Relaxed structures: Fd-3m YNi2(110) on R-3m KTbS2(10-14)

3 cells of YNi2(110) on 3 of KTbS2(10-14), with [1-1-2] along [20-2-1]; the film is strained by −0.6% and −1.5% in the plane and +1.0% along its normal. The learned potential PET-MAD placed the film on the substrate, for up to three pairs of terminations. DFT then relaxed up to 6 Å on each side of the interface, with the rest of the substrate held and the rest of the film rigid, and the same atoms of each slab alone.

The interface (21 K, 60 Ni, 42 S, 21 Tb and 30 Y atoms), relaxed in r2SCAN+rVV10:
174
Lattice="0 8.6423 0 -12.1148 0 0 0 0 44.8" pbc="T T F"
K -12.109 5.933 6.803
K -8.071 5.933 6.803
K -4.033 5.933 6.803
S -10.093 8.427 6.797
S -6.055 8.427 6.797
S -2.017 8.427 6.797
S -10.094 3.438 7.147
S -6.056 3.438 7.147
S -2.018 3.438 7.147
Tb -8.077 1.52 7.178
Tb -4.038 1.52 7.178
Tb 0 1.52 7.178
S -8.076 1.644 9.82
S -4.038 1.644 9.82
S 0 1.644 9.82
Tb -10.096 3.558 9.894
Tb -6.058 3.558 9.894
Tb -2.02 3.558 9.894
K -10.094 7.818 9.895
K -6.056 7.818 9.895
K -2.018 7.818 9.895
S -8.077 5.407 10.073
S -4.039 5.407 10.073
S -0.001 5.407 10.073
S -10.096 3.533 12.668
S -6.057 3.533 12.668
S -2.019 3.533 12.668
K -8.076 1.095 12.846
K -4.038 1.095 12.846
K 0 1.095 12.846
Tb -8.076 5.416 12.846
Tb -4.038 5.416 12.846
Tb 0 5.416 12.846
S -10.096 7.299 13.024
S -6.057 7.299 13.024
S -2.019 7.299 13.024
S -8.076 5.42 15.613
S -4.038 5.42 15.613
S 0 5.42 15.613
K -10.096 2.982 15.791
K -6.057 2.982 15.791
K -2.019 2.982 15.791
Tb -10.096 7.303 15.791
Tb -6.057 7.303 15.791
Tb -2.019 7.303 15.791
S -8.076 0.543 15.969
S -4.038 0.543 15.969
S 0 0.543 15.969
S -10.096 7.307 18.557
S -6.057 7.307 18.557
S -2.019 7.307 18.557
Tb -8.076 0.547 18.735
Tb -4.038 0.547 18.735
Tb 0 0.547 18.735
K -8.076 4.868 18.735
K -4.038 4.868 18.735
K 0 4.868 18.735
S -10.096 2.43 18.913
S -6.057 2.43 18.913
S -2.019 2.43 18.913
S -12.113 0.534 21.469
S -8.069 0.534 21.512
S -4.052 0.533 21.468
K -6.053 6.72 21.625
K -2.016 6.709 21.568
Tb -10.108 2.435 21.699
Tb -6.042 2.396 21.651
Tb -2.027 2.437 21.688
K -10.114 6.737 21.744
S -8.051 4.281 21.8
S -4.069 4.278 21.887
S 0.001 4.289 21.896
K -12.103 0.041 24.426
S -2.118 2.342 24.415
K -4.024 8.543 24.404
S -10.065 2.487 24.461
Tb -8.037 4.327 24.501
S -1.894 6.244 24.525
S -6.078 6.151 24.632
K -8.081 8.637 24.583
Tb -0.127 4.15 24.695
Tb -3.932 4.476 24.661
S -6.032 2.335 24.935
S -10.103 6.218 25.23
Ni -2.008 2.289 26.587
Ni -10.078 3.338 26.55
Ni -6.014 0.806 26.704
Ni -5.986 5.287 26.659
Ni -1.975 6.4 26.668
Ni -10.079 7.884 26.764
Y -7.612 2.773 27.595
Y -8.457 5.866 27.618
Y -0.437 0.137 27.746
Y -4.49 2.94 27.652
Y -11.597 5.708 27.67
Y -3.537 8.525 27.748
Ni -12.099 2.93 27.843
Ni -10.089 1.384 27.925
Ni -1.993 4.332 27.875
Ni -3.982 5.735 27.92
Ni -8.042 0.013 27.98
Ni -5.994 7.293 27.951
Ni -2.02 2.126 29.017
Ni -10.017 3.655 28.981
Ni -6.056 5.006 29.035
Ni -6.001 0.768 29.101
Ni -1.946 6.534 29.07
Ni -10.078 7.92 29.131
Ni -1.982 0.016 30.315
Y -8.523 1.491 30.337
Ni -4.002 1.452 30.311
Ni -6.016 2.895 30.302
Ni -8.042 4.331 30.279
Y -3.512 4.3 30.316
Y -0.458 4.357 30.309
Ni -10.066 5.769 30.293
Ni -12.08 7.216 30.327
Y -7.559 7.184 30.342
Y -11.582 1.461 30.356
Y -4.503 7.208 30.367
Ni -6.016 0.744 31.603
Ni -1.983 2.178 31.586
Ni -10.062 3.618 31.57
Ni -6.029 5.048 31.588
Ni -1.983 6.491 31.6
Ni -10.069 7.92 31.613
Ni -8.043 0.011 32.86
Y -3.508 0.006 32.86
Y -0.462 0.019 32.86
Ni -10.057 1.453 32.86
Ni -12.081 2.892 32.86
Y -7.546 2.887 32.86
Y -4.5 2.9 32.86
Ni -1.981 4.334 32.86
Y -11.584 5.768 32.86
Y -8.539 5.78 32.86
Ni -4.005 5.772 32.86
Ni -6.019 7.215 32.86
Ni -6.009 0.753 34.114
Ni -1.998 2.154 34.118
Ni -10.047 3.634 34.114
Ni -6.037 5.035 34.118
Ni -1.971 6.514 34.114
Ni -10.075 7.915 34.118
Y -11.598 1.429 35.323
Y -8.522 1.477 35.324
Y -3.521 4.309 35.323
Y -0.446 4.358 35.324
Y -7.559 7.19 35.323
Y -4.484 7.238 35.324
Ni -1.984 0.013 35.455
Ni -4.005 1.455 35.452
Ni -6.022 2.894 35.455
Ni -8.044 4.335 35.452
Ni -10.06 5.774 35.455
Ni -12.082 7.216 35.452
Ni -5.962 0.82 36.707
Ni -2.046 2.085 36.706
Ni -10 3.701 36.707
Ni -6.084 4.965 36.706
Ni -1.924 6.582 36.707
Ni -10.122 7.846 36.706
Ni -8.044 0.01 37.617
Ni -10.062 1.453 37.601
Ni -12.082 2.89 37.617
Ni -1.986 4.334 37.601
Ni -4.005 5.771 37.617
Ni -6.024 7.215 37.601
Y -0.329 0.198 38.034
Y -7.676 2.704 38.034
Y -4.367 3.079 38.034
Y -11.714 5.584 38.034
Y -8.405 5.959 38.034
Y -3.638 8.465 38.034

The strained slab of Fd-3m YNi2(110) alone (60 Ni and 30 Y atoms), relaxed in r2SCAN+rVV10:
90
Lattice="0 8.6423 0 -12.1148 0 0 0 0 25.6" pbc="T T F"
Ni -6.045 0.696 7.151
Ni -1.961 2.201 7.152
Ni -10.083 3.577 7.151
Ni -5.998 5.081 7.152
Ni -2.006 6.457 7.151
Ni -10.037 7.963 7.152
Y -0.385 0.124 7.881
Y -7.622 2.774 7.877
Y -4.423 3.003 7.883
Y -11.659 5.654 7.88
Y -8.459 5.887 7.875
Y -3.584 8.533 7.874
Ni -8.041 0.008 8.341
Ni -10.06 1.449 8.339
Ni -12.079 2.889 8.341
Ni -1.983 4.329 8.34
Ni -4.002 5.769 8.341
Ni -6.021 7.21 8.339
Ni -5.996 0.768 9.457
Ni -2.009 2.129 9.459
Ni -10.034 3.649 9.458
Ni -6.047 5.01 9.458
Ni -1.958 6.53 9.457
Ni -10.085 7.891 9.458
Ni -1.983 0.009 10.668
Y -11.606 1.409 10.695
Ni -4.002 1.449 10.668
Y -8.512 1.488 10.694
Ni -6.021 2.889 10.668
Ni -8.041 4.33 10.668
Y -3.53 4.291 10.695
Y -0.436 4.369 10.694
Ni -10.06 5.77 10.668
Ni -12.079 7.21 10.668
Y -7.569 7.17 10.694
Y -4.474 7.251 10.693
Ni -6.013 0.735 11.959
Ni -1.992 2.162 11.96
Ni -10.052 3.616 11.959
Ni -6.03 5.043 11.96
Ni -1.975 6.497 11.959
Ni -10.068 7.924 11.96
Ni -8.041 0.007 13.226
Y -3.506 0.002 13.226
Y -0.461 0.015 13.226
Ni -10.055 1.449 13.226
Ni -12.08 2.887 13.226
Y -7.545 2.883 13.226
Y -4.499 2.895 13.226
Ni -1.979 4.33 13.226
Y -11.583 5.764 13.226
Y -8.537 5.776 13.226
Ni -4.003 5.768 13.226
Ni -6.017 7.21 13.226
Ni -6.008 0.748 14.48
Ni -1.997 2.15 14.483
Ni -10.046 3.629 14.48
Ni -6.035 5.03 14.483
Ni -1.969 6.51 14.48
Ni -10.073 7.911 14.483
Y -11.596 1.425 15.688
Y -8.521 1.472 15.69
Y -3.519 4.305 15.688
Y -0.444 4.353 15.69
Y -7.558 7.186 15.688
Y -4.482 7.234 15.69
Ni -1.982 0.009 15.82
Ni -4.004 1.45 15.817
Ni -6.021 2.889 15.82
Ni -8.042 4.331 15.817
Ni -10.059 5.77 15.82
Ni -12.08 7.212 15.817
Ni -5.96 0.816 17.073
Ni -2.044 2.08 17.071
Ni -9.999 3.696 17.073
Ni -6.082 4.961 17.071
Ni -1.922 6.577 17.073
Ni -10.12 7.842 17.071
Ni -8.042 0.005 17.982
Ni -10.061 1.449 17.967
Ni -12.08 2.886 17.982
Ni -1.984 4.33 17.967
Ni -4.004 5.767 17.982
Ni -6.022 7.211 17.967
Y -0.327 0.193 18.4
Y -7.674 2.699 18.4
Y -4.366 3.074 18.4
Y -11.713 5.58 18.4
Y -8.404 5.955 18.4
Y -3.636 8.461 18.4

The interface (21 K, 60 Ni, 42 S, 21 Tb and 30 Y atoms), relaxed in r2SCAN+rVV10:
174
Lattice="0 8.6423 0 -12.1148 0 0 0 0 46.08" pbc="T T F"
K -12.109 5.933 7.11
K -8.071 5.933 7.11
K -4.033 5.933 7.11
S -10.093 8.427 7.104
S -6.055 8.427 7.104
S -2.017 8.427 7.104
Tb -8.077 1.52 7.485
Tb -4.038 1.52 7.485
Tb 0 1.52 7.485
S -10.094 3.438 7.454
S -6.056 3.438 7.454
S -2.018 3.438 7.454
S -8.076 1.644 10.128
S -4.038 1.644 10.128
S 0 1.644 10.128
Tb -10.096 3.558 10.201
Tb -6.058 3.558 10.201
Tb -2.02 3.558 10.201
K -10.094 7.818 10.202
K -6.056 7.818 10.202
K -2.018 7.818 10.202
S -8.077 5.407 10.381
S -4.039 5.407 10.381
S -0.001 5.407 10.381
S -10.096 3.533 12.976
S -6.057 3.533 12.976
S -2.019 3.533 12.976
K -8.076 1.095 13.153
K -4.038 1.095 13.153
K 0 1.095 13.153
Tb -8.076 5.416 13.153
Tb -4.038 5.416 13.153
Tb 0 5.416 13.153
S -10.096 7.299 13.331
S -6.057 7.299 13.331
S -2.019 7.299 13.331
S -8.076 5.42 15.92
S -4.038 5.42 15.92
S 0 5.42 15.92
K -10.096 2.982 16.098
K -6.057 2.982 16.098
K -2.019 2.982 16.098
Tb -10.096 7.303 16.098
Tb -6.057 7.303 16.098
Tb -2.019 7.303 16.098
S -8.076 0.543 16.276
S -4.038 0.543 16.276
S 0 0.543 16.276
S -10.096 7.307 18.865
S -6.057 7.307 18.865
S -2.019 7.307 18.865
Tb -8.076 0.547 19.043
Tb -4.038 0.547 19.043
Tb 0 0.547 19.043
K -8.076 4.868 19.043
K -4.038 4.868 19.043
K 0 4.868 19.043
S -10.096 2.43 19.22
S -6.057 2.43 19.22
S -2.019 2.43 19.22
S -8.082 0.559 21.724
S -12.087 0.532 21.835
S -4.06 0.547 21.813
Tb -2.008 2.386 21.981
Tb -10.053 2.454 22.004
Tb -6.102 2.466 21.976
K -10.096 6.733 21.994
K -6.033 6.721 21.973
K -2.051 6.747 22.043
S -4.039 4.28 22.141
S -0.001 4.302 22.069
S -8.076 4.35 22.307
K -8.093 8.527 24.51
Tb -12.1 4.274 24.732
S -6.199 2.321 24.769
S -10.002 2.426 24.842
S -1.93 2.386 24.774
K -4.017 0.129 24.852
Tb -4.096 4.128 24.864
K -0.078 8.478 24.983
S -5.918 6.275 25.114
Tb -8.015 4.472 25.304
S -10.177 6.15 25.34
S -2.065 6.038 25.396
Ni -0.914 2.403 26.814
Ni -5.05 5.226 26.927
Ni -9.257 7.517 26.864
Y -6.874 1.813 27.477
Y -10.339 1.527 27.552
Y -2.256 4.416 27.811
Y -6.512 7.247 27.777
Y -3.109 7.403 27.795
Y -11.189 4.704 27.958
Ni -2.808 1.603 28.131
Ni -4.692 3.136 28.103
Ni -6.883 4.365 28.118
Ni -0.779 0.255 28.179
Ni -8.754 5.801 28.304
Ni -10.992 7.477 28.315
Ni -4.85 0.83 29.127
Ni -8.888 3.587 29.122
Ni -0.703 2.443 29.187
Ni -8.8 8.168 29.159
Ni -4.802 5.27 29.251
Ni -0.848 6.667 29.279
Ni -6.825 0.158 30.415
Ni -8.835 1.594 30.425
Ni -10.85 3.11 30.444
Ni -4.809 7.384 30.426
Y -2.319 0.186 30.494
Y -11.32 0.322 30.466
Y -6.364 2.954 30.45
Y -3.266 3.102 30.5
Ni -0.758 4.532 30.461
Y -7.294 5.934 30.546
Ni -2.812 5.948 30.455
Y -10.369 6.008 30.601
Ni -4.818 0.896 31.736
Ni -0.764 2.373 31.744
Ni -8.846 3.763 31.734
Ni -8.818 8.117 31.745
Ni -4.81 5.226 31.764
Ni -0.795 6.673 31.776
Ni -0.764 0.189 33.021
Y -10.367 1.623 33.021
Y -7.322 1.635 33.021
Ni -2.788 1.627 33.021
Ni -4.802 3.069 33.021
Y -11.36 4.516 33.021
Ni -6.826 4.508 33.021
Y -2.291 4.504 33.021
Ni -8.84 5.95 33.021
Ni -10.864 7.389 33.021
Y -6.329 7.384 33.021
Y -3.284 7.397 33.021
Ni -4.811 0.902 34.284
Ni -0.759 2.363 34.25
Ni -8.849 3.783 34.284
Ni -4.797 5.244 34.25
Ni -0.773 6.664 34.284
Ni -8.835 8.125 34.25
Y -11.339 0.223 35.513
Y -2.311 0.155 35.523
Y -6.349 3.036 35.523
Y -3.263 3.104 35.513
Y -10.387 5.917 35.523
Y -7.301 5.984 35.513
Ni -6.819 0.197 35.583
Ni -8.839 1.637 35.586
Ni -10.858 3.077 35.583
Ni -0.762 4.518 35.586
Ni -2.781 5.958 35.583
Ni -4.801 7.399 35.586
Ni -0.736 2.392 36.724
Ni -4.775 5.273 36.724
Ni -8.813 8.154 36.724
Ni -4.869 0.818 36.876
Ni -8.907 3.699 36.876
Ni -0.831 6.58 36.876
Ni -0.765 0.181 37.827
Ni -2.8 1.625 37.836
Ni -4.803 3.062 37.827
Ni -6.838 4.505 37.836
Ni -8.841 5.942 37.827
Ni -10.876 7.386 37.836
Y -10.475 1.452 38.328
Y -7.204 1.78 38.288
Y -2.399 4.333 38.328
Y -11.242 4.661 38.288
Y -6.437 7.213 38.328
Y -3.166 7.542 38.288
Ni -0.764 2.347 39.005
Ni -4.802 5.227 39.005
Ni -8.84 8.108 39.005

The strained slab of Fd-3m YNi2(110) alone (60 Ni and 30 Y atoms), relaxed in r2SCAN+rVV10:
90
Lattice="0 8.6423 0 -12.1148 0 0 0 0 25.6" pbc="T T F"
Ni -0.759 2.353 6.783
Ni -4.798 5.234 6.783
Ni -8.836 8.116 6.783
Y -10.469 1.47 7.544
Y -7.215 1.777 7.499
Y -2.394 4.349 7.542
Y -11.254 4.658 7.499
Y -6.431 7.231 7.543
Y -3.177 7.537 7.5
Ni -0.767 0.18 7.977
Ni -2.799 1.625 7.975
Ni -4.805 3.061 7.977
Ni -6.837 4.506 7.974
Ni -8.843 5.942 7.977
Ni -10.875 7.388 7.975
Ni -4.865 0.82 8.936
Ni -8.904 3.701 8.936
Ni -0.827 6.581 8.937
Ni -0.751 2.376 9.072
Ni -4.79 5.256 9.072
Ni -8.828 8.137 9.072
Ni -6.824 0.182 10.224
Ni -8.847 1.626 10.221
Ni -10.862 3.062 10.224
Ni -0.771 4.506 10.221
Ni -2.785 5.943 10.223
Ni -4.809 7.387 10.221
Y -2.324 0.137 10.277
Y -11.352 0.205 10.314
Y -6.363 3.018 10.277
Y -3.275 3.086 10.314
Y -10.401 5.899 10.277
Y -7.313 5.967 10.314
Ni -4.819 0.893 11.53
Ni -0.758 2.359 11.546
Ni -8.858 3.774 11.53
Ni -4.796 5.24 11.546
Ni -0.781 6.655 11.53
Ni -8.834 8.121 11.546
Ni -0.765 0.186 12.807
Y -10.369 1.62 12.807
Y -7.324 1.633 12.806
Ni -2.79 1.625 12.806
Ni -4.804 3.067 12.807
Y -11.362 4.513 12.806
Ni -6.828 4.505 12.806
Y -2.293 4.501 12.807
Ni -8.842 5.947 12.807
Ni -10.866 7.386 12.806
Y -6.331 7.381 12.807
Y -3.285 7.394 12.806
Ni -0.76 2.36 14.036
Ni -4.799 5.241 14.036
Ni -8.837 8.122 14.036
Ni -4.813 0.899 14.069
Ni -8.851 3.78 14.069
Ni -0.775 6.661 14.069
Y -11.341 0.22 15.299
Y -2.312 0.152 15.309
Y -6.351 3.033 15.309
Y -3.264 3.101 15.299
Y -10.389 5.914 15.309
Y -7.303 5.982 15.299
Ni -6.821 0.194 15.369
Ni -8.841 1.635 15.371
Ni -10.859 3.075 15.369
Ni -0.764 4.516 15.371
Ni -2.783 5.955 15.369
Ni -4.803 7.396 15.371
Ni -0.738 2.389 16.509
Ni -4.776 5.27 16.509
Ni -8.815 8.151 16.509
Ni -4.871 0.815 16.662
Ni -8.909 3.696 16.662
Ni -0.833 6.577 16.662
Ni -0.767 0.178 17.612
Ni -2.802 1.622 17.622
Ni -4.805 3.059 17.612
Ni -6.84 4.503 17.622
Ni -8.843 5.94 17.612
Ni -10.878 7.383 17.622
Y -10.477 1.449 18.114
Y -7.206 1.778 18.073
Y -2.4 4.33 18.114
Y -11.244 4.658 18.073
Y -6.439 7.211 18.114
Y -3.167 7.539 18.073
Ni -0.766 2.344 18.791
Ni -4.804 5.225 18.791
Ni -8.842 8.105 18.791

The interface (21 K, 60 Ni, 42 S, 21 Tb and 30 Y atoms), relaxed in r2SCAN+rVV10:
174
Lattice="0 8.6423 0 -12.1148 0 0 0 0 44.8" pbc="T T F"
K -12.109 5.933 6.507
K -8.071 5.933 6.507
K -4.033 5.933 6.507
S -10.093 8.427 6.501
S -6.055 8.427 6.501
S -2.017 8.427 6.501
Tb -8.077 1.52 6.882
Tb -4.038 1.52 6.882
Tb 0 1.52 6.882
S -10.094 3.438 6.851
S -6.056 3.438 6.851
S -2.018 3.438 6.851
S -8.076 1.644 9.525
S -4.038 1.644 9.525
S 0 1.644 9.525
Tb -10.096 3.558 9.598
Tb -6.058 3.558 9.598
Tb -2.02 3.558 9.598
K -10.094 7.818 9.599
K -6.056 7.818 9.599
K -2.018 7.818 9.599
S -8.077 5.407 9.778
S -4.039 5.407 9.778
S -0.001 5.407 9.778
S -10.096 3.533 12.373
S -6.057 3.533 12.373
S -2.019 3.533 12.373
K -8.076 1.095 12.551
K -4.038 1.095 12.551
K 0 1.095 12.551
Tb -8.076 5.416 12.551
Tb -4.038 5.416 12.551
Tb 0 5.416 12.551
S -10.096 7.299 12.729
S -6.057 7.299 12.729
S -2.019 7.299 12.729
S -8.076 5.42 15.317
S -4.038 5.42 15.317
S 0 5.42 15.317
K -10.096 2.982 15.495
K -6.057 2.982 15.495
K -2.019 2.982 15.495
Tb -10.096 7.303 15.495
Tb -6.057 7.303 15.495
Tb -2.019 7.303 15.495
S -8.076 0.543 15.673
S -4.038 0.543 15.673
S 0 0.543 15.673
S -10.096 7.307 18.262
S -6.057 7.307 18.262
S -2.019 7.307 18.262
Tb -8.076 0.547 18.44
Tb -4.038 0.547 18.44
Tb 0 0.547 18.44
K -8.076 4.868 18.44
K -4.038 4.868 18.44
K 0 4.868 18.44
S -10.096 2.43 18.617
S -6.057 2.43 18.617
S -2.019 2.43 18.617
S -8.089 0.536 21.149
S -12.107 0.527 21.226
S -4.031 0.541 21.201
Tb -6.077 2.449 21.32
K -6.051 6.713 21.347
K -2.027 6.721 21.326
Tb -10.089 2.435 21.395
Tb -2.004 2.412 21.4
K -10.083 6.73 21.432
S -4.038 4.266 21.523
S -12.084 4.31 21.617
S -8.105 4.289 21.683
S -6.096 2.295 24.016
K -8.074 8.583 24.028
S -10.142 2.349 24.228
S -1.933 2.413 24.222
Tb -4.126 4.236 24.297
S -2.046 6.064 24.341
K -3.905 8.544 24.296
Tb -12.028 4.401 24.366
S -6.103 6.209 24.403
K -0.078 8.498 24.417
Tb -8.095 4.294 24.623
S -10.038 6.219 24.843
Y -6.038 1.912 26.636
Y -1.777 2.2 27.002
Y -10.341 2.251 27.008
Y -2.309 5.54 26.965
Ni -4.376 3.997 27.073
Y -5.838 6.262 27.112
Ni -10.013 5.015 27.182
Y -9.223 7.704 27.221
Ni -7.937 3.692 27.371
Ni -11.9 6.508 27.486
Ni -3.863 0.473 27.553
Ni -1.734 8.051 27.556
Ni -12.057 4.194 28.301
Ni -11.79 0.071 28.409
Ni -8.002 1.393 28.522
Ni -8.021 5.693 28.611
Ni -3.874 2.606 28.735
Ni -3.784 7.104 28.689
Y -6.293 3.626 29.62
Y -5.544 0.462 29.654
Ni -11.95 2.121 29.675
Ni -1.859 3.508 29.737
Ni -3.858 4.928 29.73
Y -2.295 0.648 29.849
Ni -9.923 0.654 29.763
Y -9.481 3.506 29.765
Y -1.326 6.322 29.809
Y -10.451 6.437 29.792
Ni -7.97 7.828 29.79
Ni -5.914 6.371 29.889
Ni -11.958 4.223 31.016
Ni -11.934 8.589 31.034
Ni -7.897 1.384 31.05
Ni -3.882 2.789 31.104
Ni -7.936 5.661 31.08
Ni -3.879 7.086 31.1
Ni -3.873 0.632 32.322
Y -10.431 2.079 32.322
Ni -5.897 2.071 32.322
Y -1.362 2.066 32.322
Ni -7.911 3.513 32.322
Y -5.4 4.947 32.322
Ni -9.935 4.952 32.322
Y -2.354 4.96 32.322
Ni -11.949 6.394 32.322
Y -9.438 7.828 32.322
Y -6.393 7.84 32.322
Ni -1.859 7.832 32.322
Ni -7.918 1.349 33.563
Ni -3.875 2.797 33.561
Ni -11.956 4.23 33.563
Ni -7.914 5.678 33.561
Ni -3.88 7.111 33.563
Ni -11.952 8.559 33.561
Y -2.33 0.674 34.85
Y -6.368 3.554 34.85
Y -10.406 6.435 34.85
Ni -9.935 0.634 34.852
Y -5.424 0.591 34.85
Ni -11.953 2.074 34.855
Y -9.462 3.472 34.85
Ni -1.859 3.515 34.852
Ni -3.877 4.955 34.855
Ni -5.897 6.396 34.852
Y -1.385 6.353 34.85
Ni -7.915 7.835 34.855
Ni -7.956 1.299 36.048
Ni -3.838 2.849 36.047
Ni -11.994 4.179 36.048
Ni -7.876 5.73 36.047
Ni -3.918 7.06 36.048
Ni -11.914 8.611 36.047
Ni -3.878 0.632 37.172
Ni -5.896 2.073 37.173
Ni -7.916 3.513 37.172
Ni -9.935 4.954 37.173
Ni -11.954 6.394 37.172
Ni -1.858 7.835 37.173
Y -1.446 1.942 37.715
Y -10.345 2.203 37.717
Y -5.485 4.822 37.715
Y -2.268 5.084 37.717
Y -9.523 7.703 37.715
Y -6.307 7.965 37.717
Ni -7.878 1.404 38.349
Ni -3.913 2.744 38.347
Ni -11.916 4.285 38.349
Ni -7.951 5.625 38.347
Ni -3.84 7.166 38.349
Ni -11.989 8.505 38.347

The strained slab of Fd-3m YNi2(110) alone (60 Ni and 30 Y atoms), relaxed in r2SCAN+rVV10:
90
Lattice="0 8.6423 0 -12.1148 0 0 0 0 25.6" pbc="T T F"
Y -5.768 2.357 6.919
Y -10.147 2.482 7.261
Y -2.685 5.058 7.449
Y -6.108 7.185 7.416
Y -1.384 1.874 7.508
Y -9.532 7.841 7.533
Ni -3.861 0.505 7.823
Ni -7.844 3.748 7.836
Ni -12.005 6.354 7.84
Ni -9.931 5.068 7.853
Ni -1.854 7.779 7.87
Ni -5.304 4.843 8.184
Ni -7.909 1.35 8.734
Ni -12.002 4.13 8.736
Ni -3.848 2.792 8.837
Ni -11.902 8.579 8.805
Ni -7.89 5.788 8.901
Ni -3.897 7.006 8.9
Y -5.485 0.546 10
Ni -9.917 0.651 10.023
Ni -11.944 2.045 10.018
Ni -1.849 3.463 10.038
Ni -7.928 7.864 10.047
Y -9.462 3.472 10.127
Y -6.376 3.517 10.112
Ni -3.852 4.904 10.138
Y -1.364 6.285 10.104
Y -2.362 0.598 10.182
Y -10.43 6.417 10.155
Ni -5.891 6.366 10.152
Ni -7.918 1.347 11.36
Ni -3.873 2.758 11.381
Ni -11.957 4.185 11.359
Ni -7.906 5.683 11.398
Ni -3.877 7.084 11.406
Ni -11.926 8.564 11.365
Ni -3.864 0.621 12.642
Y -10.422 2.067 12.642
Ni -5.888 2.059 12.642
Y -1.353 2.055 12.642
Ni -7.902 3.501 12.642
Ni -9.927 4.94 12.642
Y -5.391 4.936 12.642
Y -2.346 4.948 12.642
Ni -11.941 6.382 12.642
Y -9.43 7.816 12.642
Y -6.384 7.829 12.642
Ni -1.85 7.821 12.642
Ni -7.909 1.338 13.883
Ni -3.867 2.786 13.881
Ni -11.947 4.218 13.883
Ni -7.905 5.667 13.881
Ni -3.871 7.099 13.883
Ni -11.943 8.547 13.881
Ni -9.927 0.623 15.172
Y -5.415 0.58 15.17
Y -2.321 0.662 15.17
Ni -11.945 2.062 15.175
Y -9.453 3.46 15.17
Y -6.359 3.543 15.17
Ni -1.85 3.503 15.172
Ni -3.868 4.943 15.175
Y -1.377 6.341 15.17
Y -10.398 6.424 15.17
Ni -5.888 6.384 15.172
Ni -7.906 7.824 15.175
Ni -7.947 1.287 16.368
Ni -3.829 2.838 16.367
Ni -11.986 4.168 16.368
Ni -7.867 5.719 16.367
Ni -3.909 7.049 16.368
Ni -11.905 8.6 16.367
Ni -3.869 0.621 17.492
Ni -5.888 2.062 17.493
Ni -7.907 3.502 17.492
Ni -9.926 4.942 17.493
Ni -11.945 6.382 17.492
Ni -1.85 7.823 17.493
Y -1.438 1.93 18.034
Y -10.336 2.192 18.037
Y -5.476 4.811 18.034
Y -2.26 5.072 18.037
Y -9.514 7.692 18.034
Y -6.298 7.953 18.037
Ni -7.87 1.393 18.669
Ni -3.904 2.732 18.667
Ni -11.908 4.274 18.669
Ni -7.942 5.613 18.667
Ni -3.831 7.154 18.669
Ni -11.981 8.494 18.667
